Relaxed surfaces of ScTe (P63/mmc)

Miller indices refer to the conventional cell with roughly a = 4.2 Å, c = 6.9 Å. A slab's termination, or an adsorbate's site, needn't be the most stable one. Unless it was free, the lattice is the bulk crystal's, which may come from another functional.

A (10-10) slab (4 Sc and 4 Te atoms), relaxed in RPBE:
8
Lattice="4.183 0 0 0 7.0126 0 0 0 20.9376" pbc="T T F"
Te 0 5.259 7.37
Sc 2.091 3.707 8.828
Sc 2.091 6.812 8.828
Te 0 1.753 9.654
Te 2.091 5.259 11.284
Sc 0 0.201 12.11
Sc 0 3.306 12.11
Te 2.091 1.753 13.567

A (10-10) slab with N added as an adsorbate (1 N, 8 Sc and 8 Te atoms), relaxed in RPBE with the first 8 atoms held:
17
Lattice="4.183 7.0126 0 -4.183 7.0126 0 0 0 20.9376" pbc="T T F"
Te 0 5.259 6.12
Te 0 12.272 6.12
Sc -2.091 3.707 7.578
Sc 2.091 3.707 7.578
Sc -2.091 6.812 7.578
Sc 2.091 6.812 7.578
Te 0 1.753 8.404
Te 0 8.766 8.404
Te -2.019 5.259 10.014
Te 2.016 5.259 10.013
Sc -0.001 3.273 10.896
Sc -0.001 7.243 10.896
Sc -0.002 10.698 11.653
Sc -0.002 13.837 11.662
Te -2.093 8.764 12.433
Te 2.09 8.764 12.433
N -0.003 12.265 12.653

A (10-10) slab (8 Sc and 8 Te atoms), relaxed in RPBE with the first 8 atoms held:
16
Lattice="4.183 7.0126 0 -4.183 7.0126 0 0 0 20.9376" pbc="T T F"
Te 0 5.259 6.12
Te 0 12.272 6.12
Sc -2.091 3.707 7.578
Sc 2.091 3.707 7.578
Sc -2.091 6.812 7.578
Sc 2.091 6.812 7.578
Te 0 1.753 8.404
Te 0 8.766 8.404
Te -2.092 5.26 10.033
Te 2.092 5.26 10.033
Sc 0 0.202 10.86
Sc 0 3.306 10.858
Sc 0 7.213 10.859
Sc 0 10.317 10.86
Te -2.092 8.766 12.318
Te 2.091 8.766 12.318

A (10-10) slab (8 Sc and 8 Te atoms), relaxed in r2SCAN+rVV10:
16
Lattice="4.122 0 0 0 6.8997 0 0 0 27.9892" pbc="T T F"
Te 0 5.175 7.382
Sc 2.061 3.572 8.733
Sc 2.061 6.777 8.733
Te 0 1.725 9.754
Te 2.061 5.175 11.093
Sc 0 0.042 12.174
Sc 0 3.408 12.174
Te 2.061 1.725 13.415
Te 0 5.175 14.574
Sc 2.061 3.492 15.815
Sc 2.061 6.858 15.815
Te 0 1.725 16.896
Te 2.061 5.175 18.235
Sc 0 0.122 19.256
Sc 0 3.327 19.256
Te 2.061 1.725 20.607

A (10-12) slab (12 Sc and 12 Te atoms), relaxed in r2SCAN+rVV10:
24
Lattice="4.122 0 0 0 9.9287 0 0 0 28.1306" pbc="T T F"
Te 2.061 0.244 7.374
Sc 0 2.22 8.015
Te 2.061 4.423 7.992
Sc 2.061 7.334 8.158
Te 0 7.769 10.047
Sc 0 4.86 10.132
Sc 2.061 9.855 10.304
Te 0 1.958 10.816
Te 2.061 5.094 12.312
Sc 2.061 2.178 12.893
Sc 0 7.113 12.924
Te 2.061 9.202 13.212
Te 0 2.616 14.918
Sc 2.061 4.705 15.206
Sc 0 9.639 15.238
Te 0 6.723 15.818
Te 2.061 9.859 17.315
Sc 0 1.963 17.826
Sc 2.061 6.958 17.999
Te 2.061 4.048 18.083
Sc 0 4.484 19.973
Te 0 7.394 20.139
Sc 2.061 9.597 20.116
Te 0 1.645 20.757

A (20-23) slab (32 Sc and 32 Te atoms), relaxed in r2SCAN+rVV10:
64
Lattice="8.2441 0 0 2.061 17.4676 0 0 0 26.1806" pbc="T T F"
Te 6.191 10.222 8.026
Te 2.064 14.285 7.95
Sc 2.082 17.037 7.996
Te 2.046 10.301 8.08
Te 6.173 14.434 8.082
Sc 4.208 12.289 8.353
Sc 8.154 12.305 8.351
Te 6.052 0.719 9.123
Te 2.166 0.736 9.256
Sc 1.905 7.691 9.317
Sc 6.34 7.672 9.321
Te 2.054 4.828 9.435
Te 6.19 4.832 9.42
Sc 8.218 2.683 9.723
Sc 4.144 2.77 9.768
Sc 4.042 15.293 10.031
Sc 8.319 15.294 10.011
Te 4.126 8.345 11.008
Sc 6.159 10.463 11.013
Sc 2.079 10.44 11.063
Te 4.125 12.529 11.145
Te 8.238 12.521 11.139
Te 8.237 8.44 11.24
Sc 4.132 5.515 11.532
Sc 8.235 5.559 11.469
Sc 6.158 0.625 12.036
Te 2.06 15.939 12.143
Te 6.176 15.893 12.085
Sc 2.078 0.614 12.192
Te 8.225 2.709 12.546
Te 4.139 2.719 12.585
Sc 2.061 13.119 13.067
Sc 6.183 13.061 13.113
Te 2.044 5.994 13.595
Te 6.202 6.004 13.634
Sc 4.105 8.099 13.989
Te 6.184 10.241 14.038
Sc 8.269 8.088 14.145
Te 2.068 10.288 14.096
Sc 2.051 3.198 14.648
Sc 6.192 3.154 14.711
Te 6.191 0.273 14.941
Te 4.119 13.652 15.036
Te 8.25 13.66 15.041
Sc 6.166 15.74 15.117
Te 2.058 0.368 15.172
Sc 2.085 15.718 15.168
Sc 4.202 10.888 16.15
Sc 8.169 10.887 16.169
Sc 2.039 5.943 16.413
Sc 6.209 6.03 16.458
Te 4.129 3.885 16.745
Te 8.237 3.881 16.761
Sc 4.278 1.022 16.864
Sc 8.087 1.041 16.86
Te 4.017 7.977 16.924
Te 8.375 7.994 17.057
Sc 4.036 13.892 17.827
Sc 8.334 13.875 17.83
Te 2.071 11.746 18.098
Te 6.198 15.879 18.101
Sc 6.162 9.143 18.184
Te 6.18 11.895 18.23
Te 2.053 15.959 18.154

A (11-24) slab (16 Sc and 16 Te atoms), relaxed in r2SCAN+rVV10:
32
Lattice="7.1396 0 0 0 10.7504 0 0 0 24.1595" pbc="T T F"
Te 2.45 1.116 7.288
Te 4.69 6.491 7.288
Sc 3.449 3.81 7.702
Sc 3.69 9.185 7.702
Te 1.078 4.943 8.688
Te 6.062 10.318 8.688
Sc 0.198 2.172 8.897
Sc 6.941 7.547 8.897
Sc 3.577 0.686 10.007
Sc 3.563 6.061 10.007
Te 4.83 3.332 10.085
Te 2.309 8.707 10.085
Sc 0.014 4.435 11.406
Sc 7.126 9.81 11.406
Te 1.205 1.744 11.493
Te 5.934 7.119 11.493
Te 4.775 0.157 12.666
Te 2.364 5.532 12.666
Sc 3.556 2.841 12.753
Sc 3.584 8.217 12.753
Te 5.879 3.944 14.075
Te 1.261 9.319 14.075
Sc 0.007 1.215 14.153
Sc 7.133 6.59 14.153
Sc 3.372 5.104 15.262
Sc 3.768 10.479 15.262
Te 2.492 2.333 15.471
Te 4.647 7.708 15.471
Sc 0.12 3.466 16.458
Sc 7.019 8.841 16.458
Te 6.02 0.785 16.872
Te 1.12 6.16 16.872

A (20-21) slab (28 Sc and 28 Te atoms), relaxed in r2SCAN+rVV10:
56
Lattice="8.2441 0 0 2.061 14.2537 0 0 0 26.9961" pbc="T T F"
Te 2.047 5.375 7.534
Te 6.197 5.377 7.541
Sc 0.004 0.012 8.121
Sc 8.242 3.456 8.503
Sc 4.123 3.563 8.5
Te 2.161 1.485 8.983
Te 6.078 1.475 8.96
Te 2.066 11.687 9.087
Sc 4.118 6.574 9.234
Te 6.181 11.921 9.185
Sc 8.249 6.537 9.268
Sc 4.212 10.02 10.164
Sc 8.157 10.027 10.152
Te 2.056 8.059 10.73
Sc 4.032 13.34 10.721
Sc 8.338 13.339 10.72
Te 6.19 7.998 10.754
Te 4.121 4.437 11.175
Te 8.244 4.39 11.181
Sc 2.087 2.437 11.807
Sc 6.156 2.428 11.78
Te 4.121 0.398 12.416
Te 8.246 0.472 12.438
Sc 2.052 5.833 12.642
Sc 6.192 5.797 12.68
Te 4.12 11.11 12.765
Te 8.246 11.107 12.76
Sc 2.062 9.118 13.502
Sc 6.182 9.133 13.494
Te 4.124 7.141 14.231
Te 8.242 7.144 14.236
Sc 2.052 12.455 14.316
Sc 6.192 12.418 14.354
Te 6.181 3.526 14.558
Te 2.062 3.6 14.58
Sc 4.096 1.561 15.189
Sc 8.271 1.57 15.216
Te 4.123 13.815 15.821
Te 8.244 13.861 15.815
Te 2.054 10.254 16.242
Sc 4.212 4.912 16.275
Sc 8.15 4.912 16.276
Te 6.188 10.193 16.267
Sc 4.032 8.232 16.832
Sc 8.332 8.224 16.844
Sc 8.239 11.714 17.728
Te 2.063 6.33 17.811
Sc 4.126 11.677 17.762
Te 6.178 6.565 17.909
Te 4.022 2.513 18.013
Te 8.349 2.523 18.036
Sc 2.06 0.435 18.496
Sc 6.185 0.541 18.493
Sc 6.179 3.986 18.875
Te 2.047 12.875 19.455
Te 6.197 12.877 19.463

A (10-11) slab (20 Sc and 20 Te atoms), relaxed in r2SCAN+rVV10:
40
Lattice="8.0373 0 0 -2.114 7.9684 0 0 0 30.7528" pbc="T T F"
Sc 5.834 7.918 8.021
Te 3.219 7.257 8.587
Te 4.446 3.298 8.661
Sc 2.912 0.874 9.237
Te 0.39 2.359 9.224
Te -0.519 6.137 9.227
Sc 2.013 4.691 9.28
Sc 5.935 1.522 10.515
Sc 4.888 5.611 10.511
Te 3.418 0.908 12.016
Te 2.404 4.899 12.036
Sc 0.868 2.383 12.119
Sc -0.185 6.331 12.134
Te 6.32 3.805 12.432
Te 5.301 7.808 12.446
Sc 2.783 7.142 13.847
Sc 3.829 3.138 13.87
Te 1.24 2.462 15.065
Te 0.197 6.449 15.067
Sc 6.766 3.939 15.372
Sc 5.719 7.903 15.38
Te 5.321 1.411 15.688
Te 4.25 5.392 15.686
Sc 2.733 0.735 16.883
Sc 1.665 4.699 16.906
Te 0.241 0.068 18.321
Te -0.854 4.033 18.307
Sc 5.693 1.49 18.634
Sc 4.632 5.511 18.619
Te 3.143 2.965 18.737
Te 2.044 6.942 18.717
Sc 0.626 2.351 20.237
Sc -0.441 6.23 20.242
Te 6.172 1.514 21.529
Sc 3.65 2.999 21.515
Te 4.966 5.704 21.526
Sc 2.435 7.15 21.472
Te 2.115 0.575 22.092
Te 1.228 4.584 22.165
Sc 6.65 3.923 22.732

A (20-21) slab (14 Sc and 14 Te atoms), relaxed in r2SCAN+rVV10 with the first 9 atoms held:
28
Lattice="4.122 0 0 2.061 14.2537 0 0 0 26.8521" pbc="T T F"
Sc 2.061 2.446 11.77
Te 4.122 0.478 12.49
Sc 2.061 5.786 12.634
Te 4.122 11.094 12.778
Sc 2.061 9.126 13.498
Te 4.122 7.158 14.218
Sc 2.061 12.466 14.362
Te 2.061 3.52 14.506
Sc 4.122 1.552 15.226
Te 2.061 5.354 7.516
Sc 4.122 0.018 7.741
Sc 4.122 3.458 8.412
Te 2.061 1.462 9.036
Sc 4.122 6.551 9.23
Te 2.061 11.847 9.167
Sc 4.122 10.015 10.171
Te 2.061 8.026 10.732
Sc 4.122 13.364 10.766
Te 4.122 4.406 11.12
Te 4.122 13.833 15.83
Sc 4.122 4.898 16.187
Te 2.061 10.2 16.286
Sc 4.122 8.147 16.862
Te 2.061 6.304 17.766
Sc 4.122 11.726 17.768
Te 4.122 2.574 18.008
Sc 2.061 0.611 18.448
Te 2.061 12.952 19.432

A (30-32) slab (20 Sc and 20 Te atoms), relaxed in r2SCAN+rVV10:
40
Lattice="4.122 0 0 0 21.8959 0 0 0 26.1489" pbc="T T F"
Te 0 4.147 7.432
Sc 2.061 2.151 8.243
Te 2.061 18.411 8.422
Te 0 0.161 8.491
Sc 0 12.907 8.541
Sc 2.061 5.192 9.213
Sc 0 16.527 9.208
Te 0 10.307 9.492
Te 2.061 14.494 9.608
Sc 0 19.617 10.148
Sc 2.061 8.556 10.585
Te 0 6.54 10.837
Te 2.061 2.928 10.95
Sc 2.061 11.903 11.037
Sc 0 0.908 11.34
Te 2.061 20.807 11.919
Te 0 17.196 11.951
Sc 0 4.188 12.536
Sc 2.061 15.132 12.505
Te 0 13.003 12.933
Te 2.061 9.596 13.216
Sc 0 7.467 13.644
Sc 2.061 18.411 13.613
Te 0 1.791 14.23
Te 2.061 5.403 14.198
Sc 2.061 21.69 14.809
Sc 0 10.696 15.112
Te 0 19.671 15.199
Te 2.061 16.059 15.312
Sc 0 14.042 15.564
Sc 2.061 2.982 16.001
Te 0 8.105 16.541
Te 2.061 12.292 16.657
Sc 2.061 6.072 16.941
Sc 0 17.406 16.936
Sc 2.061 9.692 17.608
Te 2.061 0.542 17.658
Te 0 4.188 17.727
Sc 0 20.448 17.906
Te 2.061 18.452 18.717

A (30-32) slab (30 Sc and 30 Te atoms), relaxed in r2SCAN+rVV10:
60
Lattice="4.122 0 0 0 21.8959 0 0 0 31.7734" pbc="T T F"
Te 0 4.1 7.432
Sc 2.061 2.115 8.27
Sc 0 13.038 8.308
Te 2.061 18.312 8.448
Te 0 0.122 8.501
Sc 2.061 5.177 9.195
Sc 0 16.427 9.246
Te 0 10.499 9.509
Te 2.061 14.381 9.703
Sc 0 19.565 10.139
Sc 2.061 8.616 10.42
Te 0 6.578 10.767
Te 2.061 2.934 10.972
Sc 2.061 11.904 11.21
Sc 0 0.885 11.347
Te 2.061 20.759 11.911
Te 0 17.219 11.994
Sc 2.061 15.17 12.505
Sc 0 4.234 12.555
Te 0 13.108 13.03
Te 2.061 9.55 13.085
Sc 0 7.502 13.55
Sc 2.061 18.412 13.696
Te 0 1.779 14.195
Te 2.061 5.485 14.225
Sc 2.061 21.655 14.716
Sc 0 10.735 14.788
Te 2.061 15.977 15.324
Te 0 19.666 15.361
Sc 2.061 3.031 15.887
Sc 0 13.979 15.887
Te 0 8.292 16.413
Te 2.061 11.98 16.449
Sc 0 17.222 16.985
Sc 2.061 6.303 17.058
Te 2.061 0.576 17.548
Te 0 4.283 17.578
Sc 2.061 9.545 18.078
Sc 0 20.456 18.224
Te 0 14.849 18.744
Te 2.061 18.407 18.688
Sc 0 1.827 19.218
Sc 2.061 12.787 19.269
Te 0 10.739 19.78
Te 2.061 7.198 19.863
Sc 0 5.176 20.427
Sc 2.061 16.053 20.563
Te 2.061 3.127 20.802
Te 0 21.379 21.006
Sc 2.061 19.341 21.353
Sc 0 8.393 21.634
Te 2.061 13.576 22.071
Te 0 17.458 22.264
Sc 0 11.53 22.527
Sc 2.061 0.885 22.579
Te 0 5.939 23.273
Te 2.061 9.645 23.326
Sc 2.061 3.947 23.503
Sc 0 14.92 23.465
Te 0 1.962 24.341

A (21-30) slab (16 Sc and 16 Te atoms), relaxed in r2SCAN+rVV10:
32
Lattice="6.8997 0 0 0 10.9059 0 0 0 25.2443" pbc="T T F"
Te 5.175 10.034 7.354
Te 1.725 5.594 8.171
Sc 3.454 7.898 8.297
Sc 6.895 7.898 8.297
Te 5.175 3.088 8.635
Sc 3.592 0.737 9.288
Sc 6.758 0.737 9.288
Te 1.725 9.472 9.841
Te 5.175 6.978 10.314
Sc 0.016 4.645 10.43
Sc 3.433 4.645 10.43
Te 1.725 2.321 10.933
Te 5.175 10.851 11.536
Sc 0.01 8.544 12.025
Sc 3.44 8.544 12.025
Te 1.725 6.175 12.429
Te 5.175 3.952 12.815
Sc 3.46 1.583 13.219
Sc 6.889 1.583 13.219
Te 1.725 10.182 13.708
Te 5.175 7.806 14.311
Sc 3.466 5.481 14.814
Sc 6.883 5.481 14.814
Te 1.725 3.149 14.93
Te 5.175 0.655 15.403
Sc 0.142 9.39 15.956
Sc 3.308 9.39 15.956
Te 1.725 7.039 16.609
Sc 0.004 2.229 16.947
Sc 3.446 2.229 16.947
Te 5.175 4.533 17.074
Te 1.725 0.093 17.89

A (11-22) slab (14 Sc and 14 Te atoms), relaxed in r2SCAN+rVV10:
28
Lattice="7.1396 0 0 0 8.0373 0 0 0 27.2852" pbc="T T F"
Sc 0.304 7.868 7.934
Te 2.464 1.515 8.246
Te 1.248 5.312 8.171
Sc 0.093 2.927 9.374
Sc 3.331 6.972 9.395
Te 4.765 4.46 9.96
Te 5.82 0.447 10.082
Sc 0.018 5.988 10.837
Sc 3.496 1.966 10.965
Te 1.161 3.44 11.93
Te 2.333 7.464 11.971
Sc 3.627 4.911 12.646
Sc 7.046 0.904 12.698
Te 4.689 2.328 13.643
Te 5.975 6.347 13.643
Sc 7.046 3.752 14.587
Sc 3.627 7.783 14.639
Te 2.333 5.23 15.314
Te 1.161 1.217 15.355
Sc 3.496 2.691 16.321
Sc 0.018 6.706 16.448
Te 5.82 4.21 17.203
Te 4.765 0.196 17.325
Sc 0.093 1.73 17.911
Sc 3.331 5.722 17.89
Te 2.464 3.141 19.04
Te 1.248 7.382 19.115
Sc 0.304 4.826 19.351
